Relaxed surfaces of PbTi8Ge15O48 (P1)

Miller indices refer to the conventional cell with roughly a = 10.0 Å, b = 8.9 Å, c = 11.2 Å, alpha = 90.0°, beta = 109.9°, gamma = 90.0°. A slab's termination, or an adsorbate's site, needn't be the most stable one. Unless it was free, the lattice is the bulk crystal's, which may come from another functional.

A (100) slab (30 Ge, 96 O, 2 Pb and 16 Ti atoms), relaxed in r2SCAN with the first 84 atoms held:
144
Lattice="8.9383 0 0 -0.0828 11.128 0 0 0 33.3275" pbc="T T F"
O 0.719 1.143 11.915
O 0.619 6.666 11.9
O 2.201 3.348 12.049
O 8.378 3.879 11.977
O 8.439 9.434 12.035
O 4.797 2.086 12.149
O 4.504 4.856 12.124
O 2.218 8.841 12.066
O 4.522 10.415 12.06
O 4.831 7.642 12.178
O 7.064 0.538 12.391
O 7.031 6.077 12.444
Ge 3.808 3.39 12.748
Ge 3.832 8.94 12.725
Ge 5.393 0.632 12.871
Ge 5.352 6.161 12.892
Ge 0.861 6.623 13.643
Ge 0.918 1.094 13.671
Ge 8.27 3.864 13.746
Ge 8.283 9.413 13.798
O 2.597 1.204 14.086
O 2.546 6.719 14.093
O -0.005 2.387 14.371
O 6.655 3.959 14.408
O 0.321 5.146 14.364
O 0.019 7.937 14.408
O 6.65 9.505 14.409
O 0.296 10.74 14.386
O 3.924 3.416 14.508
O 3.934 8.957 14.497
O 5.154 0.568 14.603
O 5.117 6.151 14.634
Ti 3.538 7.245 15.539
Ti 3.596 1.657 15.582
Ti 5.368 4.416 15.606
Ti 5.375 9.996 15.616
O 4.982 2.709 16.509
O 3.799 5.535 16.55
O 5.007 8.285 16.627
O 3.778 11.05 16.558
O 2.23 7.753 16.7
O 2.316 2.136 16.766
O 8.612 1.106 16.914
O 0.173 3.878 16.907
O 8.471 6.647 16.916
O 0.035 9.406 16.852
O 6.399 10.531 17.031
O 6.408 4.8 17.134
Ge 0.643 7.884 17.45
Ge 0.741 2.347 17.5
Ge 8.078 5.098 17.601
Ge 8.058 10.701 17.565
Ge 3.493 5.563 18.282
Ge 3.518 10.923 18.3
Ge 5.128 8.239 18.405
Pb 5.185 2.773 18.609
O 1.843 5.9 18.705
O 1.939 0.023 18.776
O 3.91 9.357 18.936
O 4.635 6.676 18.981
O 7.126 2.748 19.127
O 3.653 4.016 19.05
O 6.701 8.499 19.123
O 4.591 0.917 19.162
O 0.505 7.963 19.226
O 0.755 2.338 19.272
O 8.248 10.692 19.323
O 8.335 5.115 19.35
Ti 1.048 0.601 20.265
Ti 0.925 6.251 20.268
Ti 8.029 8.986 20.275
Ti 8.253 3.385 20.381
O 0.793 4.503 21.265
O 8.452 7.239 21.328
O 0.692 10.026 21.25
O 2.374 1.073 21.416
O 8.595 1.666 21.385
O 4.679 2.646 21.411
O 2.274 6.708 21.399
O 4.87 5.446 21.499
O 4.578 8.216 21.474
O 4.904 11.002 21.529
O 7.137 3.898 21.741
O 7.105 9.437 21.794
O 8.654 2.939 7.312
O 0.382 5.816 7.337
O 0.565 0.146 7.357
O 6.797 0.9 7.382
O 2.335 3.865 7.383
O 8.401 8.545 7.387
O 2.26 9.044 7.436
O 6.596 6.292 7.512
O 3.868 1.252 7.798
Ge 8.371 1.352 7.989
Ge 0.715 4.225 7.965
Ge 8.15 6.936 8.027
Ge 0.694 9.663 7.99
Ge 3.426 2.874 8.327
O 3.982 6.467 8.28
O 4.904 3.825 8.419
Ge 3.339 8.096 8.482
Pb 5.257 11.1 8.498
Ge 5.424 5.504 8.569
O 4.761 9.1 8.646
O 2.359 2.451 9.662
O 0.376 4.304 9.72
O 2.201 7.719 9.739
O 8.597 1.485 9.75
O 8.41 7.062 9.778
O 0.482 9.816 9.752
O 6.676 10.666 9.948
O 6.436 5.295 9.998
Ti 1.001 2.772 10.825
Ti 0.952 8.292 10.891
Ti 7.952 5.541 10.953
Ti 8.031 11.087 10.989
Ge 3.978 1.174 22.001
Ge 3.874 6.751 22.03
Ge 5.483 3.989 22.172
Ge 5.442 9.518 22.192
Ge 0.907 9.977 23.044
Ge 0.958 4.436 23.072
Ge 8.239 7.211 23.116
Ge 8.322 1.628 23.162
O 3.919 1.279 23.74
O 0.048 5.761 23.731
O 0.258 8.522 23.742
O 2.524 10.032 23.719
O 0.123 0.177 23.769
O 0.294 2.984 23.767
O 2.565 4.472 23.751
O 3.857 6.785 23.776
O 6.726 1.645 23.884
O 5.341 3.943 23.896
O 6.654 7.207 23.859
O 5.294 9.494 23.926
Ti 5.167 1.913 24.912
Ti 3.992 4.672 24.947
Ti 5.114 7.48 24.917
Ti 3.925 10.217 24.944
O 4.896 0.425 25.891
O 4.175 3.186 25.909
O 4.89 5.993 25.907
O 4.088 8.732 25.909

A (100) slab (30 Ge, 96 O, 2 Pb and 16 Ti atoms), relaxed in r2SCAN with the first 84 atoms held:
144
Lattice="8.9383 0 0 -0.0828 11.128 0 0 0 33.337" pbc="T T F"
O 2.597 1.204 11.56
O 2.546 6.719 11.568
O -0.005 2.387 11.846
O 0.321 5.146 11.839
O 6.655 3.959 11.883
O 0.019 7.937 11.883
O 6.65 9.505 11.883
O 0.296 10.74 11.861
O 3.924 3.416 11.982
O 3.934 8.957 11.971
O 5.154 0.568 12.077
O 5.117 6.151 12.108
Ti 3.538 7.245 13.014
Ti 3.596 1.657 13.057
Ti 5.368 4.416 13.081
Ti 5.375 9.996 13.091
O 4.982 2.709 13.984
O 3.799 5.535 14.025
O 3.778 11.05 14.033
O 5.007 8.285 14.102
O 2.316 2.136 14.241
O 2.23 7.753 14.175
O 0.035 9.406 14.326
O 8.612 1.106 14.389
O 0.173 3.878 14.381
O 8.471 6.647 14.39
O 6.399 10.531 14.505
O 6.408 4.8 14.609
Ge 0.643 7.884 14.925
Ge 0.741 2.347 14.975
Ge 8.058 10.701 15.039
Ge 8.078 5.098 15.076
Ge 3.493 5.563 15.757
Ge 3.518 10.923 15.775
Ge 5.128 8.239 15.88
Pb 5.185 2.773 16.083
O 1.843 5.9 16.18
O 1.939 0.023 16.25
O 3.91 9.357 16.41
O 3.653 4.016 16.525
O 4.635 6.676 16.456
O 4.591 0.917 16.637
O 7.126 2.748 16.602
O 6.701 8.499 16.598
O 0.755 2.338 16.746
O 0.505 7.963 16.7
O 8.335 5.115 16.825
O 8.248 10.692 16.798
Ti 1.048 0.601 17.74
Ti 0.925 6.251 17.743
Ti 8.029 8.986 17.75
Ti 8.253 3.385 17.855
O 0.793 4.503 18.74
O 0.692 10.026 18.725
O 8.452 7.239 18.802
O 2.374 1.073 18.891
O 8.595 1.666 18.86
O 4.679 2.646 18.885
O 2.274 6.708 18.874
O 4.578 8.216 18.949
O 4.87 5.446 18.973
O 4.904 11.002 19.003
O 7.137 3.898 19.216
O 7.105 9.437 19.269
Ge 3.989 1.172 19.55
Ge 3.882 6.749 19.573
Ge 5.466 3.992 19.696
Ge 5.425 9.521 19.717
Ge 0.992 4.454 20.496
Ge 0.935 9.982 20.468
Ge 8.44 1.645 20.623
Ge 8.343 7.224 20.571
O 2.671 4.564 20.911
O 2.619 10.079 20.918
O 0.175 0.169 21.233
O 6.806 1.736 21.234
O 0.452 2.972 21.211
O 0.069 5.747 21.196
O 6.729 7.319 21.233
O 0.395 8.506 21.189
O 4.091 1.189 21.322
O 3.998 6.776 21.332
O 5.228 3.928 21.427
O 5.191 9.511 21.459
O 8.557 1.837 7.427
O 0.333 4.614 7.415
O 8.492 7.407 7.444
O 0.298 10.167 7.431
Ti 8.396 0.35 8.41
Ti 0.593 3.131 8.39
Ti 8.342 5.911 8.406
Ti 0.554 8.689 8.411
O 0.791 1.088 9.447
O 2.137 3.39 9.438
O 0.756 6.637 9.436
O 8.253 3.833 9.527
O 2.105 8.931 9.459
O 6.961 0.579 9.59
O 4.707 2.112 9.604
O 4.429 4.888 9.599
O 6.937 6.146 9.633
O 4.674 7.663 9.6
O 8.247 9.39 9.57
O 4.38 10.452 9.573
Ge 3.715 3.416 10.2
Ge 3.694 8.977 10.188
Ge 5.353 0.642 10.278
Ge 5.321 6.206 10.3
Ge 0.928 1.095 11.181
Ge 0.878 6.626 11.167
Ge 8.262 3.859 11.268
Ge 8.272 9.416 11.314
Ti 3.607 10.679 22.338
Ti 3.603 5.065 22.435
Ti 5.45 7.795 22.431
Ti 5.648 2.345 22.479
O 2.01 5.165 23.291
O 2.137 11.047 23.3
O 7.027 2.813 23.55
O 4.695 6.362 23.535
O 5.075 0.895 23.634
O 4.196 3.63 23.627
O 4.125 9.243 23.64
O 6.777 7.82 23.822
O 8.725 9.574 24.6
Ge 1.067 10.777 24.658
O 0.477 1.256 24.844
Ge 1.164 5.115 24.815
Ge 8.092 2.412 24.878
O 0.583 6.78 24.869
Ge 8.194 7.935 24.919
O 8.795 3.996 25.19
Ge 5.329 1.069 25.395
Ge 3.975 3.808 25.386
Ge 3.8 9.486 25.382
Pb 5.497 6.706 25.533
O 2.221 10.147 25.824
O 6.906 1.65 25.941
O 2.486 4.618 25.88
O 4.102 2.178 26.011
O 4.996 10.603 26.04
O 5.302 4.731 26.081
O 3.987 7.958 26.191
O 7.266 7.492 26.353

A (110) slab (30 Ge, 96 O, 2 Pb and 16 Ti atoms), relaxed in r2SCAN with the first 52 atoms held:
144
Lattice="11.1283 0 0 3.4257 12.8671 0 0 0 27.3344" pbc="T T F"
O 5.082 2.493 11.337
O 10.611 2.52 11.446
O 12.437 9.144 11.527
O 4.023 12.404 11.523
O 6.882 9.174 11.603
Ge 6.609 2.468 12.182
Ge 1.018 2.471 12.258
Ge 2.767 9.021 12.449
O 3.791 0.205 12.516
O 11.101 6.838 12.521
Ge 8.366 9.006 12.463
O 9.368 0.217 12.567
O 5.56 6.881 12.551
O 6.752 4.102 12.819
O 1.241 4.085 12.897
Ti 1.729 5.822 13.011
Ti 7.269 5.842 12.97
Ti 8.92 12.222 13.001
Ti 3.395 12.27 13.206
O 6.528 1.083 13.302
O 2.874 10.518 13.333
O 8.463 10.485 13.375
O 1.027 1.193 13.485
O 2.83 7.599 13.465
O 8.375 7.579 13.489
O 8.981 5.278 13.845
O 8.601 2.37 13.906
O 3.466 5.286 13.865
O 3.35 2.355 13.992
O 10.671 11.738 14.022
O 5.117 11.766 14.136
Ti 8.243 0.606 14.315
Ti 10.112 7.036 14.33
Ti 2.766 0.663 14.371
Ti 4.531 7.062 14.372
O 10.578 8.789 14.441
O 5.033 8.813 14.467
O 11.815 6.106 14.662
Ge 8.95 3.809 14.812
O 6.24 6.066 14.791
O 7.893 12.618 14.84
Ge 3.591 3.841 14.872
O 13.417 12.649 14.894
Ge 5.137 10.378 15.234
Ge 10.685 10.379 15.158
O 10.499 3.353 15.448
O 5.16 3.64 15.585
O 7.797 0.713 16.074
Ge 6.286 4.857 16.099
O 4.004 6.741 16.091
O 6.618 10.39 16.134
O 12.167 10.373 16.062
O 7.328 12.168 7.298
O 12.716 12.17 7.303
O 5.463 5.779 7.432
O 10.939 5.763 7.401
O 6.653 9.084 7.405
O 11.945 9.097 7.394
O 4.925 2.682 7.722
O 10.374 2.696 7.685
Ti 10.196 0.83 8.017
Ti 11.778 7.327 8.027
Ti 4.675 0.832 8.1
Ti 6.311 7.344 8.054
Ge 12.461 10.626 8.136
Ge 7.134 10.62 8.157
O 0.702 0.222 8.25
Ge 5.233 4.294 8.395
Ge 10.766 4.279 8.371
O 2.267 6.677 8.461
O 7.908 6.672 8.5
O 6.251 0.156 8.623
O 2.867 10.144 8.861
O 8.694 10.343 8.931
O 1.152 4.15 9.264
O 6.716 4.177 9.347
O 3.932 4.58 9.536
O 6.044 10.762 9.526
O 11.37 10.897 9.5
O 3.796 0.656 9.637
O 9.523 4.552 9.584
Ge 2.385 5.346 9.625
Ge 9.772 11.546 9.602
O 9.589 0.563 9.696
Ge 7.991 5.336 9.652
O 11.063 7.402 9.661
O 5.557 7.469 9.675
Pb 4.169 11.508 9.664
O 7.85 2.163 11.016
O 2.268 2.25 11.092
Ge 9.363 1.348 11.224
Ge 3.758 1.393 11.211
O 2.215 6.04 11.232
O 7.818 6.065 11.246
Ge 5.559 8.11 11.285
Ge 11.108 8.059 11.261
O 9.671 9.027 11.328
O 4.12 9.106 11.336
O 9.427 12.031 11.269
O 2.309 0.835 16.127
O 7.828 4.043 16.119
O 2.471 3.846 16.194
Pb 11.767 4.715 16.234
O 9.729 6.75 16.156
Ge 7.963 11.471 16.158
Ge 13.494 11.461 16.186
O 3.793 10.501 16.305
O 9.393 10.516 16.288
Ge 7.64 1.278 17.747
O 6.185 5.46 17.708
Ge 3.781 7.468 17.699
Ge 9.405 7.506 17.719
O 7.827 8.21 17.744
O 7.973 12.267 17.704
O 13.525 12.25 17.73
Ge 2.1 1.366 17.794
O 2.233 8.228 17.843
O 6.096 2.033 17.946
O 11.682 2.16 17.968
O 5.049 8.644 17.996
O 12.01 5.507 18.074
O 10.612 8.709 18.118
O 8.902 2.404 18.212
O 3.333 2.463 18.362
O 11.128 12.736 18.826
O 5.565 12.779 18.816
O 3.874 6.17 18.9
O 9.479 6.182 18.894
Ge 6.554 8.551 18.914
Ge 12.113 8.577 19.041
Ge 4.856 2.18 19.19
Ge 10.371 2.212 19.173
Ti 5.481 5.52 19.343
Ti 7.145 12.04 19.258
Ti 12.715 12.049 19.298
Ti 11.031 5.572 19.543
O 6.893 10.171 19.561
O 12.486 10.202 19.657
O 5.251 3.742 19.941
O 6.339 7.099 19.933
O 10.681 3.751 19.988
O 4.596 0.649 20.065
O 10.146 0.692 20.062
O 11.84 7.196 20.129

A (1-10) slab (30 Ge, 96 O, 2 Pb and 16 Ti atoms), relaxed in r2SCAN with the first 60 atoms held:
144
Lattice="11.1283 0 0 3.2926 13.0033 0 0 0 27.2379" pbc="T T F"
O 1.241 0.972 11.243
Ge 5.07 5.133 11.208
Ge 10.618 5.209 11.205
O 8.396 6.995 11.231
O 5.769 10.678 11.207
O 6.752 1.05 11.257
O 2.807 7.038 11.262
O 11.139 10.748 11.396
O 3.75 4.043 11.49
O 9.344 4.07 11.494
Pb 3.917 10.654 12.029
Ge 9.579 10.811 12.159
Ge 2.272 4.174 12.383
Ge 7.871 4.205 12.391
O 3.466 0.06 12.487
O 8.981 0.079 12.478
O 5.05 6.293 12.546
O 10.605 6.405 12.512
O 9.331 9.2 12.792
Ti 8.854 7.447 12.949
Ti 1.729 0.937 12.984
Ti 7.269 0.979 13.002
Ti 3.329 7.244 13.007
O 3.957 8.932 13.064
O 2.175 2.709 13.303
O 7.788 2.711 13.29
O 9.533 12.173 13.307
O 3.98 12.304 13.342
O 7.826 5.627 13.428
O 2.222 5.575 13.461
O 12.727 7.919 13.791
O 7.15 7.97 13.777
O 13.028 10.853 13.944
O 5.56 1.444 14.02
O 11.101 1.472 13.976
O 7.297 10.904 14.04
Ti 6.125 6.137 14.318
Ti 11.603 6.191 14.258
Ti 7.824 12.636 14.283
Ti 13.404 12.677 14.255
O 11.156 4.438 14.445
O 5.663 4.386 14.475
O 9.887 7.224 14.69
O 8.375 0.538 14.76
O 2.83 0.563 14.779
O 4.386 7.046 14.808
Ge 12.742 9.356 14.822
Ge 7.14 9.367 14.862
Ge 11.126 2.818 15.115
Ge 5.576 2.789 15.178
O 11.197 9.567 15.589
O 5.61 9.499 15.662
O 6.709 6.592 15.991
O 11.96 6.679 16.003
Ge 4.377 8.329 16.029
Ge 9.968 8.405 16.022
O 8.325 12.621 16.037
O 13.87 12.646 16.012
O 4.107 2.78 16.144
O 9.665 2.775 16.057
O 3.423 1.008 7.284
O 8.949 0.988 7.267
O 5.1 7.513 7.45
O 10.719 7.486 7.402
O 4.03 4.092 7.495
O 9.654 4.053 7.517
O 5.68 10.57 7.836
O 11.179 10.595 7.793
Ti 4.31 5.884 8.026
Ti 9.911 5.868 8.002
Ti 11.332 12.498 8.013
Ti 5.925 12.466 8.07
Ge 3.667 2.504 8.223
Ge 9.238 2.47 8.225
O 6.453 0.224 8.432
Ge 10.926 8.943 8.416
O 1.035 0.127 8.525
O 2.697 6.521 8.487
O 8.297 6.492 8.45
Ge 5.373 8.945 8.481
O 2.145 2.723 9.091
O 7.724 2.727 9.09
O 10.491 2.22 9.442
O 4.934 2.357 9.442
O 9.458 8.982 9.396
O 12.248 8.662 9.548
O 3.925 8.986 9.528
Ge 0.95 1.546 9.59
Ge 6.484 1.592 9.582
O 5.085 5.833 9.628
O 10.671 5.878 9.613
O 6.68 8.57 9.583
O 6.76 12.766 9.602
O 12.016 12.836 9.608
Ge 2.614 7.809 9.686
Ge 8.209 7.783 9.661
O 13.774 11.295 10.623
O 8.45 11.209 10.919
Ge 6.906 11.958 11.134
Ge 12.274 12.01 11.102
O 6.532 4.197 11.279
O 12.073 4.251 11.266
O 2.862 9.191 16.021
O 8.463 9.297 15.984
Ge 2.749 1.704 16.106
Ge 8.337 1.681 16.093
O 6.907 2.629 16.248
O 1.332 2.683 16.195
O 2.819 5.198 17.408
Ge 12.36 5.873 17.528
O 2.69 0.882 17.637
O 8.326 0.896 17.643
O 8.57 5.125 17.59
Ge 7.007 5.868 17.585
O 4.483 7.764 17.658
O 9.968 7.854 17.659
Ge 8.537 12.055 17.694
Ge 14.095 12.079 17.677
O 4.501 11.296 17.828
O 5.87 4.588 17.946
O 10.086 11.309 17.866
O 11.26 4.585 17.974
O 7.28 10.915 18.126
O 12.856 10.935 18.134
O 10.744 0.503 18.732
O 5.134 0.456 18.767
Ge 9.73 4.706 18.845
O 12.332 7.141 18.766
O 6.905 7.167 18.774
Pb 4.09 4.727 18.971
Ge 5.782 11.14 19.023
Ge 11.37 11.153 19.06
Ti 3.5 1.072 19.215
Ti 9.147 1.188 19.189
Ti 5.299 7.851 19.248
Ti 10.737 7.784 19.262
O 9.349 3.081 19.463
O 3.592 2.858 19.719
O 5.467 9.609 19.828
O 11.02 9.58 19.807
O 9.934 6.169 19.858
O 5.976 12.595 20.01
O 11.63 12.666 19.974
O 4.434 6.465 20.105
